Relaxed surfaces of AgMgGaTe3 (C2221)

Miller indices refer to the conventional cell with roughly a = 18.4 Å, b = 6.3 Å, c = 6.3 Å. A slab's termination, or an adsorbate's site, needn't be the most stable one. Unless it was free, the lattice is the bulk crystal's, which may come from another functional.

A (110) slab (4 Ag, 4 Ga, 4 Mg and 12 Te atoms), relaxed in r2SCAN+rVV10:
24
Lattice="6.255 0 0 0 9.621 0 0 0 27.4258" pbc="T T F"
Te 4.215 5.063 8
Ag 6.202 6.715 8.337
Te 1.804 8.304 9.257
Mg 5.861 3.634 9.678
Te 4.819 1.122 9.972
Ga 3.185 6.24 10.121
Te 1.777 4.273 11.205
Ga 0.077 8.963 11.156
Mg 3.224 2.026 12.046
Te 4.808 7.003 12.067
Te 1.463 0.243 13.192
Ag 0.09 5.005 13.301
Ag 3.218 7.945 14.125
Te 4.591 3.085 14.233
Mg 0.096 1.302 15.38
Te 1.681 5.946 15.359
Te 4.904 8.677 16.221
Ga 3.204 3.987 16.27
Ga 0.057 6.709 17.305
Te 1.691 2.207 17.454
Mg 2.733 9.315 17.747
Te 4.932 4.645 18.168
Ag 3.075 6.235 19.089
Te 1.087 7.887 19.426

A (310) slab (6 Ag, 6 Ga, 6 Mg and 18 Te atoms), relaxed in r2SCAN+rVV10:
36
Lattice="6.255 0 0 0 13.1636 0 0 0 25.4834" pbc="T T F"
Te 4.773 12.063 6.569
Te 4.791 3.102 7.011
Te 4.365 7.583 7.043
Ga 5.874 0.85 7.67
Ag 5.758 9.841 7.788
Mg 5.877 5.494 7.888
Ag 3.612 11.787 9.045
Mg 3.142 3.036 9.25
Te 1.592 0.745 9.324
Ga 3.222 7.608 9.357
Te 1.771 5.398 9.539
Te 1.668 9.723 9.456
Te 4.758 7.488 11.523
Te 4.873 11.732 11.536
Te 4.598 2.979 11.646
Ga 0.115 9.576 11.579
Mg 0.142 0.874 11.707
Ag 0.03 5.164 11.701
Ag 3.157 7.366 13.783
Te 1.471 9.551 13.837
Mg 3.269 11.656 13.776
Te 1.745 0.798 13.948
Ga 3.243 2.954 13.905
Te 1.63 5.042 13.961
Te 4.898 7.132 15.945
Te 4.796 2.808 16.027
Ga 0.095 4.922 16.127
Mg 0.015 9.494 16.234
Te 4.72 11.786 16.16
Ag 0.484 0.743 16.438
Mg 2.749 7.036 17.596
Ag 2.63 2.689 17.696
Ga 2.746 11.68 17.814
Te 1.238 4.947 18.44
Te 1.663 9.429 18.472
Te 1.645 0.468 18.915

A (011) slab (10 Ag, 10 Ga, 10 Mg and 30 Te atoms), relaxed in r2SCAN+rVV10:
60
Lattice="8.9154 0 0 0 18.163 0 0 0 23.5845" pbc="T T F"
Te 8.789 2.915 6.595
Te 4.575 9.155 6.602
Te 4.24 15.168 6.971
Te 0.061 15.247 7.086
Te 8.83 8.94 7.298
Te 4.415 2.844 7.374
Mg 1.962 4.032 7.816
Mg 6.792 4.181 7.826
Ga 6.567 10.11 7.785
Ag 2.397 10.1 7.893
Ag 6.556 16.27 7.875
Ga 2.204 16.381 7.879
Ag 4.397 8.083 9.144
Ag 8.798 2.005 9.185
Te 2.179 6.251 9.432
Te 6.584 12.102 9.411
Mg 8.828 13.746 9.402
Mg 4.398 13.806 9.382
Te 2.095 0.164 9.567
Te 6.619 0.165 9.64
Ga 4.375 1.507 9.611
Te 6.645 6.292 9.585
Ga 8.892 7.668 9.578
Te 2.181 12.162 9.657
Te 4.293 3.064 11.779
Te 8.872 3.064 11.805
Mg 6.583 4.636 11.792
Mg 2.125 4.8 11.792
Te 4.267 9.128 11.784
Te 8.898 9.128 11.8
Ga 2.125 10.666 11.792
Ag 6.583 10.659 11.792
Te 4.505 15.224 11.8
Te 8.66 15.224 11.784
Ag 2.125 16.654 11.792
Ga 6.583 16.835 11.792
Te 6.546 0.165 13.944
Te 2.069 12.162 13.927
Te 2.155 0.164 14.018
Ga 8.79 1.507 13.974
Te 6.521 6.292 14
Ga 4.273 7.668 14.006
Te 2.071 6.251 14.152
Te 6.582 12.102 14.174
Mg 4.337 13.746 14.182
Mg 8.767 13.806 14.202
Ag 4.368 2.005 14.399
Ag 8.769 8.083 14.441
Ag 1.853 10.1 15.691
Ag 6.61 16.27 15.709
Ga 2.046 16.381 15.705
Mg 2.288 4.032 15.769
Mg 6.374 4.181 15.758
Ga 6.598 10.11 15.799
Te 8.75 2.844 16.21
Te 4.335 8.94 16.286
Te 4.189 15.247 16.498
Te 0.01 15.168 16.613
Te 4.376 2.915 16.989
Te 8.59 9.155 16.982

A (510) slab (8 Ag, 8 Ga, 8 Mg and 24 Te atoms), relaxed in r2SCAN+rVV10 with the first 20 atoms held:
48
Lattice="6.255 0 0 0 18.2953 0 0 0 28.4303" pbc="T T F"
Te 4.691 7.697 11.816
Mg 3.127 16.739 11.77
Ga 0 9.724 12.3
Te 1.703 0.693 12.401
Te 4.83 11.823 12.876
Ga 3.127 2.793 12.977
Te 1.564 4.82 13.461
Mg 0 14.073 13.507
Ag 3.127 7.034 13.996
Te 4.552 16.142 14.029
Te 1.425 9.155 14.401
Ag 0 18.263 14.435
Mg 3.127 11.224 14.923
Te 4.691 2.182 14.969
Ga 0 4.209 15.453
Te 1.703 13.474 15.555
Te 4.83 6.308 16.029
Ga 3.127 15.573 16.13
Te 1.564 17.6 16.615
Mg 0 8.558 16.66
Te 4.234 8.837 7.524
Te 4.691 13.374 8.133
Ag 5.571 10.89 8.754
Te 1.741 5.951 9.114
Mg 6.161 7.912 9.168
Te 4.702 17.322 9.542
Ga 5.84 15.014 9.627
Ga 3.031 8.099 9.69
Te 1.566 10.301 10.281
Ag 3.548 12.481 10.484
Te 4.283 3.409 10.712
Mg 5.79 1.195 10.86
Ag 0.001 5.297 11.19
Te 1.546 14.498 11.218
Ag 3.129 1.705 17.241
Te 4.673 10.799 17.213
Mg 2.663 5.807 17.571
Te 1.155 3.593 17.718
Ag 0.421 12.816 17.947
Te 4.694 14.996 18.15
Ga 6.158 17.198 18.74
Ga 2.712 10.283 18.803
Te 1.575 7.975 18.888
Te 4.868 1.05 19.316
Mg 3.034 17.385 19.262
Ag 2.443 14.407 19.676
Te 1.563 11.923 20.297
Te 1.107 16.46 20.906

A (100) slab (4 Ag, 4 Ga, 4 Mg and 12 Te atoms), relaxed in r2SCAN+rVV10:
24
Lattice="6.255 0 0 0 6.3529 0 0 0 32.3783" pbc="T T F"
Te 4.367 1.653 8.328
Te 1.888 4.7 8.328
Mg 0 0 9.273
Ag 0 3.176 9.72
Ga 3.127 0 9.89
Te 1.516 1.487 11.475
Te 4.739 4.866 11.475
Ga 0 0 13.027
Ag 3.127 3.176 13.024
Te 4.778 1.551 14.549
Te 1.477 4.802 14.549
Mg 3.127 0 16.141
Mg 0 3.176 16.237
Te 1.65 1.625 17.829
Te 4.605 4.727 17.829
Ag 0 0 19.354
Ga 3.127 3.176 19.351
Te 4.643 1.69 20.904
Te 1.612 4.663 20.904
Ga 0 3.176 22.489
Ag 3.127 0 22.658
Mg 3.127 3.176 23.105
Te 1.24 1.523 24.05
Te 5.015 4.829 24.05

A (310) slab (6 Ag, 6 Ga, 6 Mg and 18 Te atoms), relaxed in r2SCAN+rVV10:
36
Lattice="6.255 0 0 0 13.1636 0 0 0 25.513" pbc="T T F"
Te 1.343 0.93 6.737
Te 1.74 5.383 6.757
Te 1.458 9.517 7.182
Mg 2.764 3.001 7.658
Ag 2.656 11.96 7.753
Ga 2.773 7.41 7.863
Ag 0.342 5.14 9.126
Mg 0.208 0.834 9.202
Te 4.819 7.335 9.429
Ga 6.248 9.568 9.355
Te 4.832 11.741 9.398
Te 4.741 3.04 9.547
Te 1.488 9.482 11.525
Te 1.729 0.834 11.575
Te 1.643 5.048 11.627
Mg 3.193 11.666 11.62
Ga 3.258 2.966 11.73
Ag 3.227 7.319 11.717
Ag 0.1 0.613 13.796
Ga 0.13 4.966 13.783
Te 4.77 2.884 13.886
Te 4.857 7.098 13.938
Mg 0.065 9.429 13.893
Te 4.615 11.613 13.988
Te 1.614 4.891 15.966
Te 1.691 0.596 16.084
Te 1.705 9.354 16.115
Ga 3.12 11.527 16.158
Mg 3.336 7.098 16.311
Ag 3.47 2.792 16.387
Ga 5.901 0.522 17.65
Ag 5.783 9.135 17.76
Mg 5.891 4.93 17.855
Te 4.586 11.578 18.331
Te 4.868 2.549 18.755
Te 4.47 7.002 18.776

A (110) slab (6 Ag, 6 Ga, 6 Mg and 18 Te atoms), relaxed in r2SCAN+rVV10 with the first 16 atoms held:
36
Lattice="6.255 0 0 0 9.621 0 0 0 33.4224" pbc="T T F"
Te 1.425 0.197 13.145
Ag 0 4.999 13.197
Ag 3.127 7.951 14.229
Te 4.552 3.132 14.281
Mg 0 1.227 15.243
Te 1.564 5.928 15.277
Ga 3.127 4.08 16.24
Te 4.83 8.735 16.241
Te 1.703 2.117 17.182
Ga 0 6.772 17.182
Te 4.691 4.925 18.145
Mg 3.127 0.004 18.18
Te 1.425 7.721 19.142
Ag 0 2.901 19.193
Ag 3.127 5.853 20.226
Te 4.552 1.034 20.277
Te 4.144 5.053 7.988
Ag 6.142 6.69 8.314
Te 1.737 8.293 9.217
Mg 5.794 3.623 9.664
Te 4.741 1.124 9.993
Ga 3.126 6.245 10.108
Ga 0.014 8.943 11.119
Te 1.727 4.255 11.166
Mg 3.182 2.047 12.094
Te 4.709 7.033 12.076
Te 1.581 3.819 21.346
Mg 0.054 8.805 21.328
Ga 3.142 1.909 22.303
Te 4.854 6.597 22.257
Ga 6.254 4.607 23.314
Te 1.613 0.107 23.43
Mg 2.666 7.229 23.759
Te 4.864 2.56 24.205
Ag 3.015 4.162 25.109
Te 1.017 5.799 25.434

A (310) slab (10 Ag, 10 Ga, 10 Mg and 30 Te atoms), relaxed in r2SCAN+rVV10 with the first 24 atoms held:
60
Lattice="6.255 0 0 0 13.1636 0 0 0 34.249" pbc="T T F"
Te 1.703 0.805 13.844
Te 1.425 9.5 13.759
Mg 3.127 11.634 13.771
Ga 3.127 2.982 13.901
Te 1.564 5.065 13.885
Ag 3.127 7.344 13.874
Ag 0 0.588 15.993
Te 4.691 2.866 15.981
Ga 0 4.95 15.966
Te 4.83 7.126 16.022
Mg 0 9.462 16.096
Te 4.552 11.595 16.107
Te 1.425 4.901 18.142
Mg 3.127 7.035 18.153
Te 1.703 9.37 18.227
Te 1.564 0.467 18.268
Ag 3.127 2.745 18.256
Ga 3.127 11.547 18.283
Ga 0 0.351 20.348
Te 4.83 2.527 20.405
Ag 0 9.152 20.375
Te 4.691 11.431 20.364
Mg 0 4.863 20.478
Te 4.552 6.996 20.49
Te 4.66 12.062 6.552
Te 4.695 3.099 6.99
Te 4.283 7.581 7.031
Ga 5.78 0.847 7.638
Ag 5.667 9.848 7.758
Mg 5.79 5.486 7.862
Ag 3.554 11.775 9.055
Mg 3.063 3.025 9.241
Te 1.509 0.734 9.277
Ga 3.136 7.607 9.345
Te 1.584 9.724 9.415
Te 1.693 5.392 9.496
Te 4.658 7.494 11.522
Ga 0.029 9.567 11.532
Mg 0.048 0.88 11.645
Te 4.513 2.992 11.645
Ag 6.188 5.182 11.631
Te 4.792 11.727 11.553
Te 1.385 0.341 22.604
Mg 3.176 2.453 22.604
Ag 3.061 11.314 22.618
Te 1.664 4.77 22.696
Ga 3.156 6.93 22.717
Te 1.53 9.002 22.727
Te 4.711 6.772 24.834
Te 4.82 11.104 24.753
Ga 0.009 8.889 24.904
Mg 6.19 0.307 25.008
Te 4.636 2.598 24.972
Ag 0.427 4.721 25.194
Mg 2.662 11.01 26.387
Ag 2.539 6.649 26.491
Ga 2.653 2.486 26.611
Te 1.155 8.915 27.218
Te 1.567 0.234 27.259
Te 1.532 4.435 27.697

A (011) slab (16 Ag, 16 Ga, 16 Mg and 48 Te atoms), relaxed in r2SCAN+rVV10 with the first 30 atoms held:
96
Lattice="8.9154 0 0 0 18.163 0 0 0 30.2702" pbc="T T F"
Te 4.305 9.081 11.841
Te 8.872 2.968 11.927
Te 4.488 15.195 11.855
Te 2.029 12.05 13.886
Te 6.597 0 13.972
Ga 8.777 1.426 14.021
Ag 4.319 1.564 14.021
Te 6.414 6.113 13.958
Ag 8.777 7.518 14.021
Ga 4.319 7.655 14.021
Mg 4.319 13.53 14.021
Mg 8.777 13.715 14.021
Te 2.041 0 14.069
Te 2.225 6.113 14.084
Te 6.609 12.05 14.156
Te 8.681 2.968 16.114
Mg 2.056 4.448 16.249
Mg 6.513 4.633 16.249
Te 4.334 9.081 16.201
Ga 6.513 10.508 16.249
Ag 2.056 10.645 16.249
Te 4.15 15.195 16.186
Ag 6.513 16.599 16.249
Ga 2.056 16.737 16.249
Te 8.693 9.081 16.298
Te 8.876 15.195 16.312
Te 4.345 2.968 16.384
Te 6.418 12.05 18.343
Te 2.07 0 18.429
Te 1.887 6.113 18.415
Te 4.557 8.987 6.649
Te 8.802 2.779 6.662
Te 0.075 15.149 6.978
Te 4.257 15.055 6.992
Te 4.431 2.702 7.227
Te 8.82 8.859 7.227
Mg 2.013 3.916 7.786
Mg 6.769 4.069 7.798
Ga 6.549 9.997 7.775
Ga 2.197 16.273 7.837
Ag 2.38 9.993 7.895
Ag 6.594 16.161 7.852
Ag 4.402 7.975 9.227
Ag 8.808 1.931 9.284
Mg 8.852 13.607 9.268
Te 2.186 6.139 9.41
Te 6.586 12.014 9.375
Mg 4.416 13.756 9.442
Te 2.107 0.052 9.53
Ga 4.391 1.374 9.468
Ga 8.895 7.55 9.484
Te 6.645 0.057 9.626
Te 6.654 6.167 9.577
Te 2.217 12.063 9.657
Te 4.289 2.922 11.602
Te 8.663 15.11 11.633
Te 8.878 9.017 11.683
Mg 6.559 4.47 11.762
Mg 2.152 4.657 11.754
Ga 2.108 10.525 11.769
Ag 6.622 10.623 11.787
Ag 2.084 16.586 11.788
Ga 6.612 16.732 11.783
Ga 4.267 1.444 18.501
Ag 8.668 1.542 18.483
Ag 4.291 7.505 18.482
Ga 8.678 7.65 18.488
Mg 8.731 13.552 18.508
Mg 4.223 13.739 18.516
Te 6.628 6.029 18.637
Te 6.413 18.098 18.587
Te 2.086 12.003 18.669
Te 4.158 2.981 20.613
Te 8.645 9.139 20.644
Te 4.268 9.134 20.74
Te 8.637 15.248 20.693
Mg 1.959 4.675 20.829
Ga 1.984 10.456 20.802
Ga 6.396 16.632 20.787
Te 8.704 2.933 20.895
Te 4.189 15.221 20.86
Mg 6.438 4.525 21.002
Ag 6.482 11.013 20.987
Ag 1.973 17.056 21.043
Ag 3.995 0.911 22.375
Ag 8.697 7.079 22.418
Ga 4.178 7.191 22.434
Ga 8.742 0.915 22.495
Mg 4.362 12.998 22.484
Mg 8.522 13.15 22.472
Te 1.944 11.783 23.044
Te 6.47 17.941 23.043
Te 2.118 5.973 23.278
Te 6.3 6.068 23.292
Te 6.489 11.86 23.608
Te 1.818 18.069 23.621
